Relaxed structures from a DFT study of SiI3N(CH3)2 adsorbed on Si-terminated TaSi2(10-12)

They can include metastable forms and reference structures, such as a clean host or a free molecule. Learned potentials proposed many of the starting structures, and made any amorphous part.

A slab (C2H6I3NSi61Ta27), relaxed in rev-vdW-DF2 with the first 45 atoms held:
100
Lattice="14.3049 0 0 -4.6427 10.6756 0 0 0 27.5" pbc="T T F"
Si 10.787 1.638 6
Si 6.519 2.264 6.038
Si -0.298 5.197 6
Si 9.74 5.822 6.038
Si 2.923 8.755 6
Si -1.344 9.381 6.038
Si 13.721 0.529 6.488
Si 2.636 4.087 6.488
Si 5.857 7.646 6.488
Ta 8.317 0.564 6.88
Si 4.068 1.101 6.86
Ta 11.538 4.123 6.88
Si 7.289 4.66 6.86
Ta 0.454 7.681 6.88
Si 10.509 8.218 6.86
Ta 0.257 3.004 7.31
Ta 3.478 6.563 7.31
Ta 6.698 10.121 7.31
Ta 1.67 0.107 7.74
Ta 4.891 3.665 7.74
Ta 8.112 7.224 7.74
Si 9.069 3.049 7.759
Si -2.015 6.607 7.759
Si 1.205 10.166 7.759
Si 12.182 1.921 8.132
Si 1.098 5.48 8.132
Si 4.319 9.038 8.132
Si 6.761 2.045 8.581
Si 2.493 2.671 8.62
Si 9.981 5.604 8.581
Si 5.714 6.229 8.62
Si -1.103 9.162 8.581
Si 8.935 9.788 8.62
Si 9.695 0.936 9.069
Si -1.389 4.494 9.069
Si 1.831 8.053 9.069
Si 0.042 1.508 9.442
Si 3.263 5.067 9.442
Si 6.483 8.625 9.442
Ta 4.291 0.971 9.461
Ta 7.512 4.53 9.461
Ta 10.733 8.088 9.461
Ta 10.536 3.411 9.891
Ta -0.548 6.97 9.891
Ta 2.672 10.528 9.891
Ta 11.947 0.516 10.303
Si 5.046 3.445 10.311
Ta 0.864 4.074 10.304
Si 8.268 7.015 10.305
Ta 4.087 7.641 10.307
Si -2.816 10.56 10.308
Si 8.179 2.317 10.733
Si 11.402 5.887 10.691
Si 0.316 9.445 10.694
Si 12.778 3.081 11.172
Si 1.698 6.643 11.17
Si 4.91 10.21 11.164
Si 2.709 2.464 11.251
Si 5.922 6.027 11.256
Si 9.151 9.583 11.254
Si 5.684 1.366 11.714
Si 8.891 4.946 11.659
Si -2.215 8.484 11.718
Ta 0.293 1.412 12.027
Ta 3.513 4.969 12.026
Ta 6.737 8.528 12.016
Si 10.398 1.94 12.241
Si -0.678 5.482 12.202
Si 2.537 9.028 12.205
Ta 3.331 0.237 12.374
Ta 6.544 3.812 12.391
Ta 9.769 7.359 12.379
Ta 11.141 4.485 12.84
Ta 0.047 8.02 12.829
Si 12.212 0.286 12.924
Ta 7.952 0.903 12.934
Si 1.143 3.794 12.947
Si 4.335 7.375 12.944
Si 4.168 2.669 13.231
Si 7.394 6.234 13.219
Si -3.72 9.787 13.245
Si 12.778 2.666 13.577
Si 8.859 3.449 13.58
Si 1.623 6.142 13.563
Si -2.22 6.87 13.617
Si 4.986 9.725 13.568
Si 0.969 10.41 13.566
H 6.843 7.802 15.647
H 7.568 10.039 15.692
I 8.15 1.472 15.914
H 5.184 7.342 16.106
H 11.13 0.692 16.194
N 5.615 9.424 16.182
C 6.018 8.014 16.345
I 2.346 8.326 16.396
C 6.767 10.323 16.393
Si 4.119 9.921 16.956
H 6.366 7.813 17.375
H 7.153 10.242 17.425
I 4.458 10.266 19.386

A slab (C2H6I3NSi61Ta27), relaxed in rev-vdW-DF2 with the first 45 atoms held:
100
Lattice="14.3049 0 0 -4.6427 10.6756 0 0 0 27.5" pbc="T T F"
Si 10.787 1.638 6
Si 6.519 2.264 6.038
Si -0.298 5.197 6
Si 9.74 5.822 6.038
Si 2.923 8.755 6
Si -1.344 9.381 6.038
Si 13.721 0.529 6.488
Si 2.636 4.087 6.488
Si 5.857 7.646 6.488
Ta 8.317 0.564 6.88
Si 4.068 1.101 6.86
Ta 11.538 4.123 6.88
Si 7.289 4.66 6.86
Ta 0.454 7.681 6.88
Si 10.509 8.218 6.86
Ta 0.257 3.004 7.31
Ta 3.478 6.563 7.31
Ta 6.698 10.121 7.31
Ta 1.67 0.107 7.74
Ta 4.891 3.665 7.74
Ta 8.112 7.224 7.74
Si 9.069 3.049 7.759
Si -2.015 6.607 7.759
Si 1.205 10.166 7.759
Si 12.182 1.921 8.132
Si 1.098 5.48 8.132
Si 4.319 9.038 8.132
Si 6.761 2.045 8.581
Si 2.493 2.671 8.62
Si 9.981 5.604 8.581
Si 5.714 6.229 8.62
Si -1.103 9.162 8.581
Si 8.935 9.788 8.62
Si 9.695 0.936 9.069
Si -1.389 4.494 9.069
Si 1.831 8.053 9.069
Si 0.042 1.508 9.442
Si 3.263 5.067 9.442
Si 6.483 8.625 9.442
Ta 4.291 0.971 9.461
Ta 7.512 4.53 9.461
Ta 10.733 8.088 9.461
Ta 10.536 3.411 9.891
Ta -0.548 6.97 9.891
Ta 2.672 10.528 9.891
Ta 11.951 0.524 10.307
Si 5.047 3.444 10.308
Ta 0.863 4.075 10.303
Si 8.267 7.004 10.311
Ta 4.085 7.632 10.304
Si -2.817 10.574 10.305
Si 8.179 2.328 10.694
Si 11.4 5.876 10.733
Si 0.318 9.445 10.691
Si 12.773 3.093 11.164
Si 1.694 6.64 11.172
Si 4.918 10.202 11.17
Si 2.71 2.466 11.254
Si 5.93 6.023 11.251
Si 9.143 9.586 11.256
Si 5.648 1.367 11.718
Si 8.904 4.924 11.714
Si -2.193 8.505 11.659
Ta 0.295 1.412 12.016
Ta 3.514 4.971 12.027
Ta 6.734 8.528 12.026
Si 10.401 1.911 12.206
Si -0.686 5.498 12.241
Si 2.543 9.04 12.202
Ta 3.327 0.242 12.379
Ta 6.552 3.796 12.374
Ta 9.765 7.37 12.391
Ta 7.911 0.903 12.829
Ta 0.057 8.044 12.84
Si 12.2 0.259 12.945
Si 1.128 3.845 12.925
Ta 11.172 4.462 12.934
Si 4.364 7.353 12.946
Si 4.144 2.67 13.245
Si 7.389 6.227 13.231
Si -3.691 9.793 13.22
Si 12.851 2.612 13.567
Si 8.832 3.293 13.566
Si 1.695 6.225 13.577
Si -2.225 7.007 13.579
Si 4.845 9.702 13.563
Si 1.001 10.429 13.617
H 0.421 0.713 15.657
H 1.13 2.956 15.702
I 11.363 5.033 15.916
H 13.072 0.241 16.122
N -0.817 2.326 16.194
H 0.039 4.276 16.203
C 13.902 0.919 16.358
I 10.225 1.206 16.401
C 0.328 3.235 16.403
Si 11.987 2.813 16.963
H -0.05 0.722 17.386
H 0.715 3.158 17.435
I 12.313 3.167 19.392

A slab (C2H6I3NSi61Ta27), relaxed in rev-vdW-DF2 with the first 45 atoms held:
100
Lattice="14.3049 0 0 -4.6427 10.6756 0 0 0 27.5" pbc="T T F"
Si 10.787 1.638 6
Si 6.519 2.264 6.038
Si -0.298 5.197 6
Si 9.74 5.822 6.038
Si 2.923 8.755 6
Si -1.344 9.381 6.038
Si 13.721 0.529 6.488
Si 2.636 4.087 6.488
Si 5.857 7.646 6.488
Ta 8.317 0.564 6.88
Si 4.068 1.101 6.86
Ta 11.538 4.123 6.88
Si 7.289 4.66 6.86
Ta 0.454 7.681 6.88
Si 10.509 8.218 6.86
Ta 0.257 3.004 7.31
Ta 3.478 6.563 7.31
Ta 6.698 10.121 7.31
Ta 1.67 0.107 7.74
Ta 4.891 3.665 7.74
Ta 8.112 7.224 7.74
Si 9.069 3.049 7.759
Si -2.015 6.607 7.759
Si 1.205 10.166 7.759
Si 12.182 1.921 8.132
Si 1.098 5.48 8.132
Si 4.319 9.038 8.132
Si 6.761 2.045 8.581
Si 2.493 2.671 8.62
Si 9.981 5.604 8.581
Si 5.714 6.229 8.62
Si -1.103 9.162 8.581
Si 8.935 9.788 8.62
Si 9.695 0.936 9.069
Si -1.389 4.494 9.069
Si 1.831 8.053 9.069
Si 0.042 1.508 9.442
Si 3.263 5.067 9.442
Si 6.483 8.625 9.442
Ta 4.291 0.971 9.461
Ta 7.512 4.53 9.461
Ta 10.733 8.088 9.461
Ta 10.536 3.411 9.891
Ta -0.548 6.97 9.891
Ta 2.672 10.528 9.891
Ta 11.947 0.517 10.299
Si 5.049 3.446 10.308
Ta 0.866 4.075 10.301
Si 8.269 7.009 10.307
Ta 4.087 7.635 10.304
Si -2.822 10.559 10.304
Si 8.182 2.325 10.729
Si 11.4 5.886 10.689
Si 0.314 9.44 10.694
Si 2.704 2.468 11.247
Si 12.78 3.079 11.162
Si 1.697 6.639 11.173
Si 4.91 10.209 11.17
Si 5.925 6.025 11.254
Si 9.147 9.582 11.257
Si 5.669 1.372 11.719
Si 8.879 4.937 11.685
Si -2.219 8.482 11.718
Ta 0.291 1.413 12.027
Ta 3.515 4.971 12.023
Ta 6.734 8.529 12.017
Si 10.408 1.927 12.231
Si -0.677 5.476 12.203
Si 2.562 9.03 12.214
Ta 3.314 0.24 12.365
Ta 6.548 3.809 12.382
Ta 9.768 7.355 12.382
Ta 11.135 4.48 12.829
Ta 0.045 8.009 12.833
Si 12.225 0.271 12.931
Ta 7.928 0.92 12.935
Si 1.141 3.816 12.945
Si 4.363 7.361 12.952
Si 4.15 2.677 13.232
Si 7.382 6.231 13.234
Si -3.718 9.784 13.247
Si 4.957 9.742 13.549
Si 0.929 10.362 13.53
Si 12.783 2.673 13.564
Si 8.873 3.39 13.605
Si 1.663 6.18 13.575
Si -2.22 6.866 13.612
I 7.288 0.975 15.868
H 10.499 5.225 16.09
H 8.078 5.296 16.253
I 11.256 0.835 16.697
H 11.4 3.811 16.686
N 9.293 3.688 16.859
C 10.535 4.457 16.882
H 7.186 3.932 16.967
C 8.107 4.528 17.044
Si 9.178 2.029 17.255
H 10.674 4.961 17.856
H 8.121 5.029 18.03
I 8.551 1.629 19.63

A slab (C2H6I3NSi61Ta27), relaxed in rev-vdW-DF2 with the first 45 atoms held:
100
Lattice="14.3049 0 0 -4.6427 10.6756 0 0 0 27.5" pbc="T T F"
Si 10.787 1.638 6
Si 6.519 2.264 6.038
Si -0.298 5.197 6
Si 9.74 5.822 6.038
Si 2.923 8.755 6
Si -1.344 9.381 6.038
Si 13.721 0.529 6.488
Si 2.636 4.087 6.488
Si 5.857 7.646 6.488
Ta 8.317 0.564 6.88
Si 4.068 1.101 6.86
Ta 11.538 4.123 6.88
Si 7.289 4.66 6.86
Ta 0.454 7.681 6.88
Si 10.509 8.218 6.86
Ta 0.257 3.004 7.31
Ta 3.478 6.563 7.31
Ta 6.698 10.121 7.31
Ta 1.67 0.107 7.74
Ta 4.891 3.665 7.74
Ta 8.112 7.224 7.74
Si 9.069 3.049 7.759
Si -2.015 6.607 7.759
Si 1.205 10.166 7.759
Si 12.182 1.921 8.132
Si 1.098 5.48 8.132
Si 4.319 9.038 8.132
Si 6.761 2.045 8.581
Si 2.493 2.671 8.62
Si 9.981 5.604 8.581
Si 5.714 6.229 8.62
Si -1.103 9.162 8.581
Si 8.935 9.788 8.62
Si 9.695 0.936 9.069
Si -1.389 4.494 9.069
Si 1.831 8.053 9.069
Si 0.042 1.508 9.442
Si 3.263 5.067 9.442
Si 6.483 8.625 9.442
Ta 4.291 0.971 9.461
Ta 7.512 4.53 9.461
Ta 10.733 8.088 9.461
Ta 10.536 3.411 9.891
Ta -0.548 6.97 9.891
Ta 2.672 10.528 9.891
Ta 11.954 0.528 10.303
Si 5.041 3.442 10.299
Ta 0.862 4.074 10.299
Si 8.27 7.009 10.307
Ta 4.087 7.638 10.301
Si -2.812 10.563 10.303
Si 8.179 2.32 10.695
Si 11.402 5.888 10.727
Si 0.316 9.445 10.689
Si 1.698 6.627 11.138
Si 12.77 3.077 11.152
Si 5.923 6.03 11.245
Si 4.919 10.201 11.173
Si 2.701 2.462 11.259
Si 9.143 9.58 11.262
Si 5.64 1.365 11.72
Si 8.903 4.93 11.701
Si -2.21 8.487 11.69
Ta 0.291 1.402 12.011
Ta 3.509 4.967 12.037
Ta 6.733 8.529 12.026
Si 10.417 1.91 12.234
Si -0.68 5.503 12.218
Si 2.548 9.041 12.208
Ta 3.324 0.234 12.379
Ta 6.528 3.803 12.36
Ta 9.765 7.359 12.389
Ta 7.901 0.889 12.835
Ta 0.047 8.043 12.828
Si 12.217 0.302 12.918
Si 1.119 3.888 12.918
Ta 11.175 4.452 12.922
Si 4.37 7.393 12.94
Si 4.14 2.662 13.246
Si 7.378 6.232 13.224
Si -3.692 9.782 13.232
Si 8.77 3.257 13.499
Si 1.8 6.346 13.544
Si 13.022 2.751 13.607
Si -2.219 6.936 13.609
Si 4.906 9.763 13.581
Si 0.993 10.429 13.62
H 0.862 1.158 15.4
H 13.003 0.233 15.54
H 1.185 2.86 15.816
I 10.572 4.17 15.81
N -0.864 2.267 15.913
H 11.591 1.203 16.053
C 0.586 1.979 16.078
C 12.665 1.034 16.216
I 0.052 5.585 16.439
Si -1.443 3.687 16.868
H 0.805 1.678 17.117
H 12.834 0.714 17.257
I 12.709 3.05 19.268

A slab (C2H6I3NSi61Ta27), relaxed in rev-vdW-DF2 with the first 45 atoms held:
100
Lattice="14.3049 0 0 -4.6427 10.6756 0 0 0 27.5" pbc="T T F"
Si 10.787 1.638 6
Si 6.519 2.264 6.038
Si -0.298 5.197 6
Si 9.74 5.822 6.038
Si 2.923 8.755 6
Si -1.344 9.381 6.038
Si 13.721 0.529 6.488
Si 2.636 4.087 6.488
Si 5.857 7.646 6.488
Ta 8.317 0.564 6.88
Si 4.068 1.101 6.86
Ta 11.538 4.123 6.88
Si 7.289 4.66 6.86
Ta 0.454 7.681 6.88
Si 10.509 8.218 6.86
Ta 0.257 3.004 7.31
Ta 3.478 6.563 7.31
Ta 6.698 10.121 7.31
Ta 1.67 0.107 7.74
Ta 4.891 3.665 7.74
Ta 8.112 7.224 7.74
Si 9.069 3.049 7.759
Si -2.015 6.607 7.759
Si 1.205 10.166 7.759
Si 12.182 1.921 8.132
Si 1.098 5.48 8.132
Si 4.319 9.038 8.132
Si 6.761 2.045 8.581
Si 2.493 2.671 8.62
Si 9.981 5.604 8.581
Si 5.714 6.229 8.62
Si -1.103 9.162 8.581
Si 8.935 9.788 8.62
Si 9.695 0.936 9.069
Si -1.389 4.494 9.069
Si 1.831 8.053 9.069
Si 0.042 1.508 9.442
Si 3.263 5.067 9.442
Si 6.483 8.625 9.442
Ta 4.291 0.971 9.461
Ta 7.512 4.53 9.461
Ta 10.733 8.088 9.461
Ta 10.536 3.411 9.891
Ta -0.548 6.97 9.891
Ta 2.672 10.528 9.891
Ta 11.954 0.527 10.303
Si 5.04 3.442 10.299
Ta 0.862 4.074 10.3
Si 8.27 7.009 10.307
Ta 4.087 7.637 10.301
Si -2.812 10.563 10.304
Si 8.178 2.321 10.695
Si 11.402 5.888 10.727
Si 0.316 9.445 10.689
Si 1.698 6.627 11.139
Si 12.77 3.078 11.152
Si 5.923 6.03 11.244
Si 4.919 10.201 11.173
Si 2.701 2.462 11.259
Si 9.143 9.58 11.261
Si 5.64 1.365 11.72
Si 8.903 4.931 11.701
Si -2.21 8.488 11.69
Ta 0.29 1.402 12.012
Ta 3.509 4.967 12.036
Ta 6.733 8.529 12.026
Si 10.417 1.91 12.233
Si -0.679 5.502 12.219
Si 2.547 9.041 12.208
Ta 3.324 0.234 12.379
Ta 6.528 3.803 12.36
Ta 9.765 7.359 12.388
Ta 7.901 0.889 12.835
Ta 0.047 8.043 12.828
Si 12.217 0.299 12.918
Si 1.119 3.885 12.919
Ta 11.174 4.453 12.922
Si 4.37 7.391 12.941
Si 4.139 2.662 13.246
Si 7.378 6.232 13.224
Si -3.692 9.782 13.232
Si 8.77 3.256 13.498
Si 1.798 6.343 13.544
Si 13.01 2.743 13.606
Si -2.219 6.937 13.609
Si 4.903 9.761 13.581
Si 0.994 10.429 13.62
H 0.826 1.125 15.416
H 12.953 0.228 15.549
H 1.169 2.826 15.822
I 10.568 4.184 15.811
N -0.887 2.256 15.924
H 11.556 1.216 16.065
C 0.56 1.953 16.09
C 12.628 1.033 16.226
I 0.06 5.567 16.44
Si -1.453 3.684 16.872
H 0.776 1.655 17.13
H 12.794 0.709 17.267
I 12.689 3.06 19.274
